Relaxed structures from a DFT study of one K atom on free-standing monolayer 1H-NbS2 with one S vacancy in the upper face

They can include metastable forms and reference structures, such as a clean host or a free molecule. Learned potentials proposed many of the starting structures, and made any amorphous part.

A slab (KNb16S31), relaxed in rev-vdW-DF2:
48
Lattice="13.3287 0 0 -6.6643 11.543 0 0 0 17" pbc="T T F"
S -1.712 2.968 6.123
S 1.701 2.973 6.114
S -4.948 8.582 6.111
S 4.941 8.583 6.114
S -3.241 11.536 6.11
S 3.238 11.541 6.123
S 5.021 2.908 6.216
S 8.294 2.906 6.217
S 6.656 5.741 6.216
S -0.002 5.775 6.205
S -1.664 8.656 6.203
S 1.662 8.657 6.205
S 6.661 0.012 6.263
S 3.335 5.769 6.265
S 9.984 5.768 6.263
S 13.318 0.005 6.669
Nb 1.889 1.088 7.596
Nb 11.434 1.093 7.622
Nb 6.666 9.363 7.598
Nb -0.005 3.833 7.727
Nb -3.343 9.625 7.722
Nb 3.342 9.63 7.727
Nb 4.979 1.016 7.788
Nb 8.344 1.017 7.792
Nb 3.357 3.81 7.792
Nb 9.956 3.808 7.792
Nb 6.655 3.853 7.811
Nb -1.645 6.744 7.785
Nb 1.64 6.748 7.788
Nb 5.043 6.731 7.792
Nb 8.274 6.723 7.788
Nb 0.001 9.595 7.785
S 6.658 0.004 9.327
S -1.628 2.838 9.32
S 1.616 2.826 9.31
S -0.004 5.729 9.339
S 3.329 5.773 9.331
S 9.99 5.775 9.327
S -5.026 8.724 9.308
S -1.706 8.68 9.335
S 1.701 8.681 9.339
S 5.025 8.73 9.311
S -3.405 11.533 9.308
S 3.392 11.534 9.319
S 4.995 2.89 9.386
S 8.319 2.892 9.386
S 6.659 5.771 9.386
K -6.561 11.505 10.89

A slab (KNb16S31), relaxed in rev-vdW-DF2:
48
Lattice="13.3287 0 0 -6.6643 11.543 0 0 0 17" pbc="T T F"
S 1.686 2.926 5.745
S 11.619 2.926 5.748
S 4.967 8.615 5.735
S 8.353 8.608 5.733
S -3.274 11.541 5.732
S 6.659 0.007 5.843
S 9.931 0.005 5.75
S 5.017 2.893 5.786
S 8.296 2.896 5.791
S 6.662 5.74 5.781
S -0.011 5.757 5.803
S 3.338 5.764 5.843
S 9.977 5.761 5.834
S -1.677 8.666 5.79
S 1.669 8.667 5.793
S 6.645 11.541 6.329
Nb 1.885 1.056 7.279
Nb 11.437 1.083 7.311
Nb -0.013 3.816 7.331
Nb 1.642 6.753 7.348
Nb 6.672 9.363 7.293
Nb -3.353 9.62 7.337
Nb 3.349 9.626 7.34
Nb 4.978 1.01 7.374
Nb 8.339 1.014 7.379
Nb 3.363 3.795 7.361
Nb 6.652 3.849 7.377
Nb 9.948 3.807 7.374
Nb 5.063 6.735 7.359
Nb 8.268 6.725 7.366
Nb -1.668 6.751 7.354
Nb -0.004 9.593 7.367
S 1.635 2.846 8.924
S -1.655 2.878 8.936
S -0.021 5.754 8.916
S 3.347 5.777 8.895
S 9.986 5.773 8.905
S -5.001 8.677 8.93
S -1.695 8.667 8.926
S 1.684 8.662 8.93
S 5 8.681 8.928
S -3.357 11.524 8.926
S -0.009 11.539 8.913
S 3.34 11.527 8.936
S 4.999 2.891 8.969
S 8.306 2.897 8.967
S 6.66 5.762 8.961
K 1.719 4.879 11.267

A slab (KNb16S31), relaxed in rev-vdW-DF2:
48
Lattice="13.3287 0 0 -6.6643 11.543 0 0 0 17" pbc="T T F"
S 3.385 0.008 5.723
S 9.934 0.01 5.728
S -1.7 2.943 5.728
S 1.689 2.943 5.726
S -4.972 8.616 5.731
S 4.965 8.617 5.734
S 6.659 0.012 5.827
S 5.009 2.904 5.769
S 8.303 2.904 5.771
S -0.002 5.769 5.785
S 3.331 5.776 5.831
S 6.656 5.751 5.782
S 9.988 5.777 5.829
S -1.674 8.666 5.785
S 1.67 8.666 5.785
S -0.009 0.021 6.312
Nb 1.885 1.091 7.277
Nb 11.435 1.099 7.287
Nb -0.004 3.835 7.328
Nb 8.284 6.727 7.35
Nb 6.666 9.391 7.263
Nb -3.337 9.64 7.323
Nb 3.334 9.642 7.325
Nb 4.979 1.021 7.355
Nb 8.341 1.02 7.357
Nb 3.36 3.811 7.361
Nb 6.654 3.842 7.351
Nb 9.955 3.81 7.358
Nb -1.641 6.75 7.357
Nb 5.033 6.733 7.354
Nb 1.64 6.754 7.36
Nb 0 9.603 7.358
S 6.658 0.009 8.895
S -1.655 2.884 8.919
S 1.642 2.876 8.917
S 5.005 2.896 8.949
S 8.308 2.897 8.946
S 6.659 5.738 8.94
S -0.004 5.75 8.922
S 3.333 5.779 8.904
S 9.986 5.78 8.899
S -4.991 8.698 8.913
S -1.689 8.678 8.918
S 1.685 8.679 8.921
S 4.988 8.704 8.915
S -3.354 11.539 8.916
S 3.343 11.54 8.919
K 6.663 7.615 11.277

A slab (KNb16S31), relaxed in rev-vdW-DF2:
48
Lattice="13.3287 0 0 -6.6643 11.543 0 0 0 17" pbc="T T F"
S 3.424 0.033 6.113
S 9.901 0.036 6.12
S -1.711 3.01 6.12
S 1.704 3.011 6.116
S -4.947 8.621 6.114
S 4.944 8.622 6.117
S 5.022 2.947 6.218
S 8.295 2.946 6.218
S 0 5.814 6.206
S 6.658 5.78 6.218
S -1.663 8.695 6.205
S 1.664 8.696 6.206
S 6.661 0.051 6.264
S -3.344 5.808 6.264
S 3.338 5.808 6.267
S -0.007 0.044 6.669
Nb 1.89 1.127 7.6
Nb 11.435 1.133 7.614
Nb 6.668 9.403 7.603
Nb -0.002 3.872 7.726
Nb -3.342 9.664 7.725
Nb 3.345 9.668 7.727
Nb 4.979 1.055 7.79
Nb 8.345 1.056 7.792
Nb 3.358 3.849 7.795
Nb 9.957 3.848 7.792
Nb 6.656 3.892 7.813
Nb -1.643 6.783 7.786
Nb 1.642 6.787 7.789
Nb 5.045 6.77 7.795
Nb 8.275 6.763 7.791
Nb 0.003 9.634 7.786
S 3.261 0.03 9.311
S 6.66 0.043 9.329
S 10.06 0.031 9.317
S -1.627 2.875 9.317
S 1.618 2.866 9.313
S -3.337 5.813 9.329
S -0.002 5.767 9.34
S 3.33 5.812 9.332
S -1.704 8.719 9.337
S 1.703 8.721 9.34
S -5.025 8.764 9.312
S 5.025 8.769 9.314
S 4.997 2.929 9.388
S 8.321 2.931 9.386
S 6.66 5.81 9.389
K 0.026 0.036 10.887

A slab (KNb16S31), relaxed in rev-vdW-DF2:
48
Lattice="13.3287 0 0 -6.6643 11.543 0 0 0 17" pbc="T T F"
K 1.191 0.687 5.836
S 11.636 2.914 7.948
S 8.342 8.624 7.946
S 6.648 0.007 8.027
S 1.677 2.909 7.971
S 4.999 2.89 7.973
S 8.296 2.893 7.967
S -0.006 5.747 7.99
S 6.65 5.746 7.965
S 3.329 5.758 8.028
S 9.978 5.764 8.016
S 4.971 8.619 7.95
S -1.688 8.661 7.994
S 1.671 8.658 7.989
S -3.307 11.542 7.971
S 3.283 11.541 7.953
S 6.653 11.54 8.638
Nb 3.339 9.626 9.547
Nb 4.975 1.012 9.575
Nb 8.337 1.014 9.563
Nb 1.885 1.086 9.608
Nb 11.413 1.095 9.556
Nb -0.019 3.83 9.558
Nb 3.36 3.804 9.577
Nb 6.646 3.847 9.551
Nb 9.948 3.802 9.554
Nb -1.654 6.73 9.557
Nb 1.642 6.739 9.565
Nb 5.043 6.718 9.565
Nb 8.265 6.717 9.554
Nb 6.656 9.341 9.551
Nb -3.35 9.611 9.559
Nb 0.002 9.595 9.563
S 6.657 -0.001 11.098
S -1.674 2.901 11.147
S 8.3 2.897 11.139
S 6.655 5.747 11.143
S -0.009 5.752 11.125
S 3.327 5.769 11.101
S 9.979 5.765 11.085
S -4.991 8.647 11.145
S -1.684 8.656 11.12
S 1.676 8.662 11.125
S 4.972 8.656 11.147
S 3.311 11.523 11.148
S 1.643 2.909 11.164
S 5.01 2.896 11.153
S -3.321 11.513 11.164

A slab (KNb16S31), relaxed in rev-vdW-DF2:
48
Lattice="13.3287 0 0 -6.6643 11.543 0 0 0 17" pbc="T T F"
K 5.443 10.852 5.859
S 3.376 0.018 7.942
S 9.944 0.024 7.944
S -1.682 2.925 7.936
S 1.694 2.933 7.942
S -4.982 8.646 7.934
S 4.983 8.623 7.944
S 6.664 0.027 8.012
S 5.016 2.912 7.957
S 8.309 2.914 7.957
S -3.339 5.783 8.003
S 0.008 5.767 7.974
S 3.345 5.778 8.014
S 6.664 5.764 7.955
S -1.675 8.681 7.976
S 1.684 8.677 7.975
S 0.009 0.021 8.623
Nb 1.913 1.11 9.545
Nb 0.005 3.841 9.534
Nb 9.96 3.821 9.544
Nb 6.659 3.865 9.542
Nb 8.279 6.736 9.544
Nb -1.644 6.751 9.541
Nb 1.655 6.754 9.549
Nb -3.338 9.641 9.536
Nb 0.008 9.616 9.547
Nb 3.343 9.639 9.541
Nb 4.985 1.035 9.554
Nb 8.342 1.035 9.555
Nb 11.437 1.118 9.557
Nb 3.373 3.818 9.557
Nb 5.056 6.732 9.558
Nb 6.683 9.367 9.556
S 6.665 0.018 11.084
S -1.657 2.924 11.135
S 1.656 2.916 11.139
S 5.02 2.913 11.141
S 8.314 2.918 11.13
S -3.334 5.785 11.075
S 0.001 5.767 11.106
S 3.337 5.784 11.086
S 6.672 5.766 11.134
S -4.971 8.668 11.137
S -1.675 8.675 11.103
S 1.683 8.679 11.108
S 4.981 8.674 11.132
S -3.316 11.539 11.138
S 3.32 11.541 11.131

A slab (KNb16S31), relaxed in rev-vdW-DF2:
48
Lattice="13.3287 0 0 -6.6643 11.543 0 0 0 17" pbc="T T F"
K -0.006 1.425 5.861
S 3.36 0.014 7.931
S 9.963 0.016 7.933
S 1.697 2.938 7.942
S 11.624 2.941 7.942
S -4.983 8.633 7.939
S 4.981 8.632 7.94
S 6.661 0.021 8.001
S 5.014 2.911 7.953
S 8.304 2.913 7.955
S 0.001 5.767 7.974
S 3.342 5.778 8.013
S 6.66 5.765 7.955
S 9.982 5.78 8.01
S -1.682 8.674 7.974
S 1.683 8.674 7.973
S 13.324 0.004 8.622
Nb 4.979 1.026 9.543
Nb 8.344 1.029 9.542
Nb -0.003 3.848 9.539
Nb 6.656 3.867 9.541
Nb -1.652 6.75 9.545
Nb 1.652 6.754 9.548
Nb 6.669 9.353 9.543
Nb -3.345 9.635 9.534
Nb 0.005 9.614 9.539
Nb 3.35 9.641 9.532
Nb 1.904 1.092 9.554
Nb 11.423 1.1 9.555
Nb 3.373 3.82 9.556
Nb 9.947 3.824 9.554
Nb 5.053 6.735 9.555
Nb 8.269 6.731 9.552
S 6.661 0.016 11.074
S -1.662 2.918 11.129
S 1.652 2.913 11.129
S 5.017 2.904 11.133
S 8.303 2.905 11.129
S -3.339 5.784 11.082
S -0.001 5.767 11.105
S 3.333 5.782 11.084
S 6.661 5.761 11.139
S -4.977 8.667 11.137
S -1.677 8.678 11.101
S 1.68 8.681 11.103
S 4.976 8.673 11.137
S -3.318 11.536 11.136
S 3.313 11.538 11.133

A slab (KNb16S31), relaxed in rev-vdW-DF2:
48
Lattice="13.3287 0 0 -6.6643 11.543 0 0 0 17" pbc="T T F"
K -5.456 10.85 5.862
S 3.376 0.014 7.942
S 9.946 0.012 7.941
S 1.673 2.914 7.932
S 11.628 2.926 7.94
S 4.978 8.639 7.931
S 8.341 8.615 7.941
S 6.656 0.019 8.012
S 5.006 2.904 7.954
S 8.3 2.906 7.959
S -0.008 5.758 7.972
S 3.33 5.774 8.004
S 6.654 5.757 7.954
S 9.977 5.772 8.012
S -1.684 8.67 7.979
S 1.675 8.673 7.972
S 13.311 0.012 8.621
Nb 11.412 1.109 9.546
Nb -0.012 3.834 9.534
Nb 3.355 3.813 9.545
Nb 6.649 3.857 9.539
Nb -1.651 6.739 9.546
Nb 1.642 6.749 9.542
Nb 5.041 6.733 9.544
Nb -3.343 9.626 9.541
Nb 0.005 9.605 9.546
Nb 3.34 9.64 9.533
Nb 4.978 1.024 9.554
Nb 8.339 1.025 9.553
Nb 1.883 1.107 9.556
Nb 9.949 3.811 9.552
Nb 8.267 6.723 9.553
Nb 6.648 9.361 9.554
S 6.655 0.01 11.083
S -1.667 2.912 11.138
S 1.646 2.91 11.136
S 5.003 2.909 11.13
S 8.297 2.907 11.132
S -0.004 5.758 11.107
S 3.327 5.776 11.076
S 6.648 5.758 11.13
S 9.984 5.778 11.082
S -4.987 8.663 11.13
S -1.684 8.67 11.102
S 1.678 8.67 11.107
S 4.969 8.664 11.135
S -3.33 11.532 11.131
S 3.311 11.532 11.137

A slab (KNb16S31), relaxed in rev-vdW-DF2:
48
Lattice="13.3287 0 0 -6.6643 11.543 0 0 0 17" pbc="T T F"
K 6.675 11.508 6.113
S 4.977 2.879 7.612
S 8.301 2.88 7.613
S 6.641 5.76 7.612
S 1.598 2.815 7.687
S 11.682 2.825 7.681
S -0.022 5.717 7.66
S 3.311 5.762 7.668
S 9.972 5.763 7.671
S -1.724 8.668 7.664
S 1.683 8.67 7.66
S 5.006 8.718 7.687
S 8.284 8.713 7.69
S -3.423 11.522 7.69
S -0.024 11.535 7.671
S 3.375 11.523 7.681
Nb 4.96 1.004 9.21
Nb 8.326 1.005 9.207
Nb 3.339 3.798 9.206
Nb 6.637 3.841 9.187
Nb 9.938 3.796 9.207
Nb -1.663 6.732 9.214
Nb 1.622 6.736 9.211
Nb 5.025 6.719 9.206
Nb 8.255 6.712 9.21
Nb -0.017 9.583 9.214
Nb -0.022 3.821 9.273
Nb -3.362 9.614 9.277
Nb 3.325 9.618 9.273
Nb 1.869 1.076 9.399
Nb 11.415 1.082 9.382
Nb 6.648 9.352 9.4
S 6.637 11.536 10.331
S 6.642 0 10.736
S 3.318 5.757 10.734
S 9.966 5.757 10.736
S 5.002 2.896 10.782
S 8.276 2.895 10.781
S 6.638 5.729 10.783
S -0.02 5.763 10.794
S -1.683 8.644 10.795
S 1.644 8.645 10.794
S 1.684 2.96 10.884
S 11.598 2.958 10.878
S 4.923 8.571 10.885
S 8.363 8.57 10.887
S -3.261 11.525 10.887
S 3.218 11.529 10.878
